Relaxed crystal structures

AlW3O8 (P-1), relaxed in r2SCAN+U:
{"group": "P-1", "cell": {"a": 5.045, "b": 5.528, "c": 9.22, "alpha": 91.32, "beta": 88.79, "gamma": 94.09}, "sites": [["Al", "2i", 0.2584, 0.1575, 0.2521], ["W", "2i", 0.2199, 0.6427, 0.0018], ["W", "2i", 0.2342, 0.6356, 0.4982], ["W", "2i", 0.2681, 0.1343, 0.7516], ["O", "2i", 0.0703, 0.8752, 0.6392], ["O", "2i", 0.0863, 0.8877, 0.135], ["O", "2i", 0.0987, 0.3632, 0.6293], ["O", "2i", 0.1072, 0.3688, 0.1297], ["O", "2i", 0.4091, 0.3628, 0.8894], ["O", "2i", 0.4122, 0.3816, 0.3859], ["O", "2i", 0.4022, 0.8929, 0.3612], ["O", "2i", 0.42, 0.8616, 0.8545]]}

KNdMnWO6 (P21), relaxed in r2SCAN+U:
{"group": "P2_1", "cell": {"a": 5.598, "b": 5.65, "c": 8.163, "beta": 90.55}, "sites": [["K", "2a", 0.2449, 0, 0.0014], ["Nd", "2a", 0.2539, 0.061, 0.5004], ["Mn", "2a", 0.2543, 0.5229, 0.7553], ["W", "2a", 0.2392, 0.5149, 0.2477], ["O", "2a", 0.0297, 0.2087, 0.7553], ["O", "2a", 0.058, 0.2327, 0.2419], ["O", "2a", 0.1695, 0.4906, 0.4952], ["O", "2a", 0.2911, 0.5202, 0.0261], ["O", "2a", 0.4514, 0.7759, 0.3082], ["O", "2a", 0.4858, 0.8086, 0.6904]]}

FeWO4 (P-1), relaxed in r2SCAN+U:
{"group": "P-1", "cell": {"a": 4.755, "b": 5.72, "c": 4.982, "alpha": 90.06, "beta": 89.84, "gamma": 92.07}, "sites": [["Fe", "2i", 0.0029, 0.1703, 0.2501], ["W", "2i", 0.4917, 0.6801, 0.2504], ["O", "2i", 0.2416, 0.1228, 0.6097], ["O", "2i", 0.7485, 0.1269, 0.8974], ["O", "2i", 0.2871, 0.3915, 0.0681], ["O", "2i", 0.7126, 0.3951, 0.4367]]}

Li2FeW2O8 (P-1), relaxed in r2SCAN+U:
{"group": "P-1", "cell": {"a": 4.928, "b": 5.664, "c": 5.922, "alpha": 69.49, "beta": 88.11, "gamma": 64.43}, "sites": [["Li", "2i", 0.4558, 0.0716, 0.2551], ["Fe", "1a", 0, 0, 0], ["W", "2i", 0.2298, 0.5344, 0.6641], ["O", "2i", 0.1761, 0.2793, 0.4556], ["O", "2i", 0.2262, 0.2413, 0.9213], ["O", "2i", 0.2666, 0.7477, 0.8058], ["O", "2i", 0.3343, 0.7217, 0.3376]]}

Mg3WO6 (R-3), relaxed in r2SCAN+U:
{"group": "R-3", "cell": {"a": 8.62, "c": 10.169}, "sites": [["Mg", "18f", 0.042, 0.2695, 0.208], ["W", "3a", 0, 0, 0], ["W", "3b", 0, 0, 0.5], ["O", "18f", 0.0211, 0.186, 0.8858], ["O", "18f", 0.025, 0.1981, 0.3977]]}

Ca3WO6 (R-3), relaxed in r2SCAN+U:
{"group": "R-3", "cell": {"a": 9.36, "c": 10.978}, "sites": [["Ca", "18f", 0.0412, 0.2696, 0.2061], ["W", "3a", 0, 0, 0], ["W", "3b", 0, 0, 0.5], ["O", "18f", 0.026, 0.1772, 0.8959], ["O", "18f", 0.0275, 0.1854, 0.404]]}
